Relaxed structures from a DFT study of interstitial Cl in B4C (Cm)

They can include metastable forms and reference structures, such as a clean host or a free molecule. Learned potentials proposed many of the starting structures, and made any amorphous part.

A periodic cell (B96C24Cl, charge -1), relaxed in DD-RSH-CAM:
121
Lattice="-4.8622 0 8.8409 -8.7521 -5.594 -0.0004 8.7521 -5.594 0.0004" pbc="T T T"
B 8.684 -5.559 0.014
B 0.821 -9.718 0.548
B 0.794 -7.054 0.528
B -3.583 -6.926 0.549
B 5.235 -6.947 0.512
B -3.503 -4.207 0.528
B 5.244 -4.246 0.474
B 0.879 -4.123 0.511
B 0.757 -1.417 0.526
B -5.26 -7.322 0.801
B -6.501 -6.321 1.216
B -2.025 -9.275 1.348
B -2.061 -7.48 1.345
B 2.282 -6.611 1.349
B 2.299 -4.911 1.266
B -2.001 -3.654 1.332
B -2.025 -1.861 1.336
B 3.779 -7.484 1.437
B -0.632 -6.491 1.42
B -0.583 -4.659 1.423
B -6.413 -4.611 1.36
B -4.945 -3.685 1.439
B -0.6 -10.241 1.461
B 3.852 -4.372 1.5
B -0.62 -0.864 1.45
Cl -5.47 -8.419 2.161
B 0.922 -9.75 2.307
B 0.866 -7.044 2.283
B 5.295 -6.954 2.28
B 5.434 -4.393 2.279
B -3.415 -4.17 2.272
B 0.912 -4.193 2.279
B 0.899 -1.398 2.272
B -3.31 -6.835 2.37
B -2.588 -8.41 2.821
B -6.907 -5.591 2.801
B 1.76 -5.633 2.811
B -2.571 -2.761 2.788
B -8.728 -5.586 2.941
B -0.015 -5.609 2.904
B -4.354 -2.792 2.904
C 1.074 -8.39 3.127
C 5.576 -5.636 3.146
C -3.222 -5.472 3.079
B 4.127 -5.353 3.118
C 1.006 -2.794 3.127
B -4.22 -7.984 3.325
B -4.527 -6.038 3.454
B -0.262 -8.414 3.601
B -0.336 -2.794 3.611
C 2.858 -5.569 3.981
C -1.606 -8.417 4.087
C -5.88 -5.655 4.058
C -1.663 -2.792 4.105
C -9.44 -5.593 4.439
B -2.445 -5.591 4.423
C -0.717 -5.625 4.387
B -6.758 -2.798 4.413
C -5.047 -2.797 4.384
B -11.163 -5.618 4.459
B 1.898 -2.786 4.475
C -5.04 -8.336 4.614
B -1.565 -7.05 4.936
B 2.885 -6.918 4.891
B -5.863 -4.264 4.901
B -1.568 -4.185 4.928
B 2.836 -4.241 4.928
B -1.554 -9.759 4.966
B -5.996 -6.936 5.02
B -1.565 -1.441 4.983
B -0.063 -4.734 5.733
B -4.395 -1.896 5.749
B -4.442 -9.291 5.845
B 1.419 -7.479 5.826
B -8.816 -6.488 5.804
B -0.048 -6.525 5.75
B -8.79 -4.687 5.785
B -3.002 -4.699 5.848
B -7.329 -3.708 5.84
B -4.392 -3.696 5.756
B -3.006 -10.277 5.866
B -7.414 -7.491 5.898
B -4.47 -7.474 5.891
B -3.021 -6.507 5.86
B 1.362 -3.731 5.852
B -3.005 -0.898 5.866
B -1.492 -4.206 6.634
B -1.495 -9.764 6.712
B -1.5 -7.033 6.683
B -5.818 -4.208 6.68
B 2.865 -4.232 6.702
B -5.817 -1.373 6.671
B -1.51 -1.426 6.71
B -5.917 -6.963 6.76
B -9.376 -5.583 7.234
B -0.625 -5.614 7.185
B -4.882 -2.788 7.216
B -5.04 -8.399 7.271
B -11.198 -5.58 7.34
B -2.424 -5.61 7.311
B -6.733 -2.787 7.315
B -6.811 -8.412 7.356
C -1.316 -2.876 7.36
C -1.39 -8.39 7.535
C -5.754 -5.568 7.53
C 3.009 -5.597 7.511
B 1.66 -5.632 7.941
B -2.739 -8.386 8.017
B -7.092 -5.563 8.007
B -2.367 -2.562 8.358
C -4.088 -8.39 8.524
C -8.427 -5.568 8.516
C 0.331 -5.615 8.457
C -3.909 -2.743 8.515
B -0.474 -2.794 8.615
C -7.542 -8.413 8.827
B -0.493 -8.379 8.838
C -3.196 -5.65 8.787
B -4.888 -5.581 8.837
C -11.992 -5.501 8.8
C -7.504 -2.776 8.802

A periodic cell (B96C24Cl, charge -2, net moment 1 μB), relaxed in DD-RSH-CAM:
121
Lattice="-4.8622 0 8.8409 -8.7521 -5.594 -0.0004 8.7521 -5.594 0.0004" pbc="T T T"
C -6.972 -6.476 0.009
B -8.65 -5.64 0.003
B -0.017 -5.599 0.036
C 1.725 -5.594 0.002
B 4.287 -2.744 0.001
B 0.864 -7.006 0.524
B 5.272 -6.885 0.515
B 0.879 -4.216 0.528
B 5.213 -4.175 0.521
B -3.341 -4.123 0.509
B 0.762 -9.623 0.582
B -3.573 -6.905 0.55
B 0.572 -1.678 0.696
B -2.056 -9.232 1.336
B -1.989 -1.814 1.327
B -2.048 -7.441 1.352
B 3.853 -7.393 1.446
B 2.371 -6.491 1.357
B 2.375 -4.707 1.368
B -1.871 -3.605 1.356
B -0.648 -10.205 1.501
B -5.011 -7.548 1.532
B -6.586 -6.85 1.503
B -0.584 -6.491 1.464
B -0.531 -4.682 1.468
B 3.79 -3.711 1.456
B -4.598 -3.466 1.498
B -0.664 -0.82 1.483
Cl -5.551 -4.875 1.683
B -3.44 -9.766 2.277
B 0.763 -9.747 2.348
B 0.942 -7.022 2.287
B -3.464 -6.908 2.307
B 5.37 -6.888 2.279
B 0.955 -4.202 2.301
B -3.21 -4.133 2.301
B 0.765 -1.471 2.421
B -2.577 -8.335 2.804
B 1.82 -5.605 2.819
B -2.447 -2.696 2.807
B 0.017 -5.6 2.945
B -4.353 -8.379 2.956
B -7.148 -5.669 2.962
B -8.845 -5.571 2.96
B -4.216 -2.686 2.962
C 1.147 -8.375 3.114
C -3.312 -5.498 3.127
C 5.474 -5.532 3.089
C 1.058 -2.891 3.185
B -4.788 -5.484 3.288
B -0.24 -8.483 3.424
B 4.13 -5.543 3.578
B -0.255 -2.786 3.671
C -1.561 -8.32 4.023
C -6.034 -5.633 4.103
C 2.793 -5.573 4.098
C -1.598 -2.737 4.143
B -2.422 -11.118 4.406
C -5.088 -8.365 4.437
C -0.718 -5.569 4.436
C -9.477 -5.539 4.406
B -6.754 -2.778 4.413
C -5.011 -2.769 4.417
B -6.805 -8.397 4.468
B -2.462 -5.565 4.453
B -1.51 -9.672 4.874
B -5.903 -4.233 4.933
B -1.557 -7.01 4.959
B -5.943 -6.94 4.976
B 2.856 -6.934 4.959
B 2.821 -4.222 4.985
B -1.583 -4.12 4.996
B -1.549 -1.368 4.963
B -8.762 -4.63 5.712
B -2.957 -10.16 5.755
B -4.426 -9.24 5.785
B -4.442 -7.46 5.797
B 1.39 -7.451 5.846
B -0.074 -6.479 5.806
B -8.797 -6.447 5.768
B -0.084 -4.669 5.811
B -7.338 -3.671 5.825
B -4.406 -3.683 5.785
B -4.39 -1.868 5.797
B -2.975 -0.82 5.832
B -7.389 -7.47 5.868
B -3.012 -6.484 5.877
B -3.007 -4.666 5.889
B 1.366 -3.704 5.897
B -1.387 -9.636 6.596
B -5.852 -9.802 6.732
B 2.91 -6.954 6.702
B -10.207 -6.947 6.682
B -5.888 -6.95 6.715
B -5.854 -4.205 6.686
B -1.541 -7.023 6.764
B -1.538 -4.101 6.758
B -11.082 -5.376 7.12
B -0.639 -5.562 7.238
B -9.336 -5.496 7.171
B -4.974 -2.807 7.238
B -6.815 -8.368 7.346
B -5.012 -8.353 7.252
B -6.753 -2.759 7.302
B -2.426 -5.574 7.358
C -5.742 -5.571 7.539
C -1.491 -2.706 7.547
C -1.453 -8.403 7.593
C 3.052 -5.602 7.551
B -7.085 -5.575 8.009
B 1.704 -5.551 8.018
B -2.806 -8.932 8.213
B -2.82 -2.251 8.162
C -4.135 -8.305 8.54
C -8.425 -5.519 8.522
C 0.348 -5.53 8.503
B -11.826 -5.022 8.575
C -4.143 -2.916 8.574
C -7.571 -8.334 8.825
B -0.445 -8.331 8.812
C -7.441 -2.723 8.796

A periodic cell (B96C24Cl, charge -3), relaxed in DD-RSH-CAM:
121
Lattice="-4.8622 0 8.8409 -8.7521 -5.594 -0.0004 8.7521 -5.594 0.0004" pbc="T T T"
B -4.476 -8.329 0.012
B -8.63 -5.654 0.01
B -0.014 -5.599 0.035
C -6.958 -6.456 0.066
B 0.862 -7.012 0.521
B 5.281 -6.872 0.51
B 0.89 -4.217 0.523
B 5.208 -4.167 0.521
B -3.311 -4.107 0.501
B 0.752 -9.624 0.581
B -3.586 -6.896 0.558
B 0.603 -1.695 0.736
B -2.059 -9.23 1.335
B -1.983 -1.804 1.314
B -2.055 -7.438 1.35
B 3.874 -7.388 1.44
B 2.376 -6.505 1.352
B 2.38 -4.718 1.364
B -1.847 -3.595 1.356
B -0.655 -10.213 1.513
B -0.584 -6.494 1.462
B -0.518 -4.684 1.465
B 3.788 -3.708 1.461
B -4.538 -3.45 1.484
B -0.668 -0.822 1.484
B -5.042 -7.541 1.55
B -6.623 -6.809 1.591
Cl -5.561 -4.759 1.677
B -3.441 -9.76 2.276
B 0.769 -9.785 2.346
B 0.944 -7.042 2.283
B -3.473 -6.901 2.306
B 5.384 -6.877 2.274
B 0.962 -4.224 2.298
B -3.182 -4.123 2.293
B 0.705 -1.52 2.446
B -2.58 -8.331 2.803
B 1.824 -5.622 2.813
B -2.432 -2.685 2.806
B -7.165 -5.73 2.914
B 0.02 -5.612 2.94
B -4.356 -8.375 2.955
B -8.833 -5.614 2.995
B -4.193 -2.673 2.953
C 1.15 -8.398 3.106
C -3.324 -5.487 3.116
C 5.479 -5.526 3.089
B -4.814 -5.445 3.241
C 1.05 -2.952 3.209
B -0.245 -8.551 3.382
B 4.132 -5.542 3.571
B -0.256 -2.759 3.651
C -1.552 -8.325 4.014
C -6.039 -5.635 4.081
C 2.797 -5.577 4.095
C -1.597 -2.728 4.149
B -2.429 -11.115 4.415
C -5.091 -8.367 4.437
B -2.473 -5.563 4.445
C -0.722 -5.57 4.43
C -9.491 -5.544 4.419
B -6.755 -2.784 4.404
C -5.006 -2.771 4.408
B -6.807 -8.406 4.471
B -1.516 -9.672 4.876
B -1.554 -7.012 4.949
B -5.912 -4.246 4.922
B -5.945 -6.935 4.961
B 2.859 -6.941 4.953
B 2.82 -4.226 4.989
B -1.588 -4.115 4.992
B -1.561 -1.365 4.974
B -8.767 -4.63 5.718
B -2.962 -10.156 5.757
B -4.43 -9.24 5.787
B -4.446 -7.461 5.791
B 1.392 -7.452 5.839
B -0.075 -6.479 5.801
B -8.807 -6.445 5.776
B -0.088 -4.667 5.806
B -7.339 -3.671 5.821
B -4.409 -3.686 5.777
B -4.39 -1.871 5.795
B -2.984 -0.815 5.841
B -7.393 -7.47 5.865
B -3.013 -6.487 5.872
B -3.009 -4.668 5.885
B 1.364 -3.706 5.902
B -1.392 -9.632 6.599
B -5.852 -9.805 6.737
B 2.914 -6.955 6.696
B -10.218 -6.941 6.694
B -5.892 -6.948 6.706
B -5.853 -4.205 6.68
B -1.541 -7.024 6.762
B -1.543 -4.097 6.758
B -11.095 -5.366 7.127
B -5.016 -8.35 7.249
B -0.639 -5.559 7.233
B -9.343 -5.49 7.177
B -4.967 -2.808 7.236
B -6.818 -8.365 7.346
B -6.745 -2.755 7.295
B -2.425 -5.576 7.354
C -5.743 -5.571 7.537
C -1.455 -8.401 7.601
C 3.06 -5.608 7.554
C -1.498 -2.702 7.557
B -7.086 -5.574 8.01
B 1.714 -5.547 8.028
B -2.812 -8.946 8.232
B -2.812 -2.229 8.203
C -4.144 -8.306 8.536
C -8.423 -5.513 8.523
C 0.352 -5.518 8.496
B -11.822 -5.017 8.583
C -4.138 -2.911 8.574
C -7.578 -8.328 8.827
B -0.425 -8.32 8.806
C -3.134 -5.601 8.839
C -7.423 -2.712 8.785

A periodic cell (B96C24Cl, net moment 1 μB), relaxed in r2SCAN with forces of up to 0.19 eV/Å left:
121
Lattice="-4.8622 0 8.8409 -8.7521 -5.594 -0.0004 8.7521 -5.594 0.0004" pbc="T T T"
B 4.353 -2.808 0.001
B -0.013 -0.018 0.004
B 0.865 -9.779 0.53
B 0.964 -7.066 0.495
B -3.524 -6.964 0.521
B 5.173 -6.904 0.534
B 5.21 -4.251 0.537
B -3.53 -4.214 0.52
B 0.86 -4.174 0.488
B 0.867 -1.446 0.523
B -2.021 -7.654 1.239
B -0.546 -6.865 1.157
B -2.082 -3.451 1.248
B -6.383 -6.511 1.338
B -6.379 -4.716 1.339
B 2.39 -4.704 1.321
B -0.576 -10.298 1.441
B -2.036 -9.377 1.356
B -4.96 -7.49 1.433
B 3.769 -7.469 1.435
B 2.383 -6.511 1.353
B -4.974 -3.698 1.434
B 3.791 -3.715 1.439
B -2.095 -1.759 1.36
B -0.593 -0.902 1.449
B -0.529 -3.969 1.47
Cl -1.172 -5.487 2.146
B 0.952 -7.1 2.281
B -3.456 -6.978 2.272
B 5.245 -6.932 2.295
B -7.807 -4.2 2.274
B -3.479 -4.18 2.277
B 5.289 -4.224 2.29
B 1.063 -4.05 2.292
B 0.94 -1.438 2.283
B -2.561 -8.4 2.788
B -6.95 -5.612 2.797
B 1.823 -5.584 2.772
B -2.621 -2.748 2.812
B -4.361 -8.387 2.916
B -8.731 -5.605 2.908
B -4.389 -2.781 2.914
C 1.122 -8.45 3.104
C -3.385 -5.586 3.125
C 5.43 -5.575 3.127
B -0.265 -3.018 3.107
C 1.191 -2.758 3.137
B 0.216 -5.722 3.248
B -0.237 -8.364 3.539
B -4.72 -5.594 3.618
B 4.093 -5.586 3.596
C -1.523 -2.821 3.98
C -1.58 -8.376 4.069
C -6.044 -5.598 4.118
C 2.751 -5.592 4.084
C -5.066 -8.39 4.422
C -9.441 -5.61 4.388
B -6.812 -2.811 4.437
C -5.096 -2.791 4.405
B -2.413 -0.018 4.417
B -6.795 -8.374 4.452
B -2.476 -5.596 4.46
C -0.619 -5.631 4.572
B -1.544 -9.756 4.932
B -1.543 -4.147 4.922
B -1.509 -1.485 4.893
B -5.935 -6.959 4.978
B -1.572 -7.035 4.979
B 2.799 -6.952 4.95
B -5.951 -4.233 4.965
B 2.816 -4.234 4.955
B -2.989 -10.292 5.844
B -4.422 -9.308 5.776
B -4.425 -7.503 5.79
B -8.793 -6.509 5.757
B -8.798 -4.704 5.762
B -0.052 -4.689 5.83
B -4.437 -3.69 5.768
B -4.433 -1.892 5.761
B -2.982 -0.93 5.832
B -7.382 -7.492 5.868
B 1.362 -7.485 5.87
B -3.014 -6.498 5.874
B -0.063 -6.511 5.862
B -3.004 -4.669 5.851
B -7.389 -3.702 5.872
B 1.373 -3.709 5.867
B -1.48 -9.773 6.685
B -5.875 -6.987 6.711
B -1.514 -7.02 6.724
B 2.877 -6.962 6.697
B -5.871 -4.207 6.702
B -1.498 -4.157 6.692
B 2.884 -4.232 6.701
B -1.475 -1.435 6.671
B -4.994 -8.41 7.223
B -9.358 -5.602 7.202
B -0.644 -5.582 7.248
B -5 -2.785 7.213
B -6.798 -8.418 7.33
B -11.154 -5.608 7.312
B -2.405 -5.582 7.326
B -6.805 -2.774 7.329
C -1.378 -8.403 7.517
C -5.723 -5.59 7.498
C 2.989 -5.6 7.537
C -1.357 -2.795 7.517
B -2.708 -8.424 8.004
B -7.065 -5.592 7.982
B 1.641 -5.591 8.015
B -2.7 -2.78 7.976
C -4.041 -8.438 8.503
C -8.402 -5.589 8.503
C 0.293 -5.577 8.513
C -4.035 -2.787 8.476
B -4.768 -5.687 8.715
C -7.556 -8.452 8.796
B -0.528 -8.375 8.84
C -11.891 -5.609 8.807
C -3.125 -5.603 8.792
C -7.589 -2.71 8.789

A periodic cell (B96C24Cl, charge -2, net moment 1 μB), relaxed in r2SCAN:
121
Lattice="-4.8622 0 8.8409 -8.7521 -5.594 -0.0004 8.7521 -5.594 0.0004" pbc="T T T"
B 4.286 -8.338 0.002
C 1.786 -6.476 0.014
B 0.096 -5.633 0.006
B -0.02 -0.003 0.038
B 0.879 -9.81 0.528
B -3.479 -6.883 0.515
B -3.54 -4.176 0.52
B 5.414 -4.122 0.509
B 0.862 -1.41 0.526
B 5.179 -6.907 0.552
B 0.754 -4.03 0.584
B 0.57 -7.268 0.694
B -1.987 -7.407 1.328
B -2.056 -3.64 1.337
B -1.867 -9.2 1.356
B -4.898 -7.393 1.444
B -6.378 -6.492 1.356
B -6.374 -4.706 1.366
B -2.044 -1.847 1.353
B -0.53 -10.275 1.469
B 3.741 -7.551 1.534
B 2.17 -6.852 1.507
B -0.665 -6.416 1.482
B -0.652 -4.615 1.496
B -4.962 -3.711 1.455
B 4.158 -3.463 1.497
B -0.585 -0.895 1.466
Cl 3.196 -4.865 1.681
B -3.206 -9.725 2.301
B -3.382 -6.888 2.278
B 5.289 -6.91 2.307
B -7.796 -4.203 2.3
B -3.442 -4.171 2.277
B 0.754 -4.153 2.349
B 0.942 -1.426 2.287
B 0.767 -7.064 2.418
B -2.446 -8.289 2.806
B -6.931 -5.605 2.816
B -2.576 -2.741 2.804
B -8.733 -5.6 2.942
B -4.212 -8.278 2.959
B 1.598 -5.669 2.965
B -0.095 -5.574 2.955
B -4.35 -2.784 2.953
C -3.282 -5.532 3.09
C 5.439 -5.499 3.126
C 1.149 -2.782 3.111
C 1.055 -8.485 3.184
B 3.966 -5.482 3.299
B -0.237 -2.892 3.427
B -4.624 -5.543 3.58
B -0.258 -8.378 3.668
C -1.557 -2.728 4.023
C -1.597 -8.332 4.143
C -5.958 -5.573 4.098
C 2.716 -5.632 4.106
B -6.755 -8.372 4.413
C -5.007 -8.364 4.414
C -9.468 -5.571 4.433
B -2.426 -5.525 4.408
C -0.725 -5.54 4.405
C -5.086 -2.771 4.434
B -2.463 -11.159 4.454
B -6.808 -2.804 4.469
B 2.848 -4.233 4.935
B -1.511 -4.079 4.877
B -1.581 -9.715 4.997
B -1.549 -6.963 4.964
B -5.896 -6.934 4.958
B 2.809 -6.94 4.977
B -5.932 -4.222 4.986
B -1.557 -1.416 4.961
B -0.007 -4.631 5.715
B -4.403 -9.279 5.785
B -7.362 -7.452 5.844
B -4.387 -7.462 5.798
B -8.824 -6.482 5.806
B -2.974 -6.416 5.833
B -0.043 -6.448 5.771
B -8.832 -4.67 5.81
B -2.959 -4.567 5.756
B 1.413 -3.671 5.826
B -4.424 -3.646 5.786
B -4.439 -1.865 5.797
B -3.007 -10.26 5.889
B 1.363 -7.47 5.869
B -7.387 -3.703 5.898
B -3.012 -0.89 5.878
B -1.386 -4.043 6.597
B -5.841 -6.954 6.699
B -1.455 -6.948 6.682
B 2.864 -6.95 6.714
B -5.853 -4.206 6.731
B 2.897 -4.204 6.686
B -1.537 -9.698 6.757
B -1.541 -1.428 6.764
B -2.333 -5.378 7.122
B -4.973 -8.402 7.236
B -9.39 -5.563 7.235
B -0.585 -5.498 7.172
B -6.752 -8.352 7.298
B -6.814 -2.773 7.342
B -5.012 -2.758 7.251
B -11.176 -5.573 7.354
C -1.493 -8.302 7.548
C -5.703 -5.601 7.549
C 3.006 -5.571 7.54
C -1.458 -2.81 7.596
B -7.049 -5.551 8.017
B 1.666 -5.573 8.012
B -2.82 -7.846 8.165
B -2.812 -3.341 8.223
C -8.401 -5.529 8.502
C 0.329 -5.52 8.524
C -4.139 -2.708 8.542
C -4.146 -8.509 8.573
B -3.079 -5.018 8.569
B -9.198 -8.33 8.812
C -7.438 -8.316 8.792
C -11.887 -5.594 8.84
C -7.568 -2.74 8.823
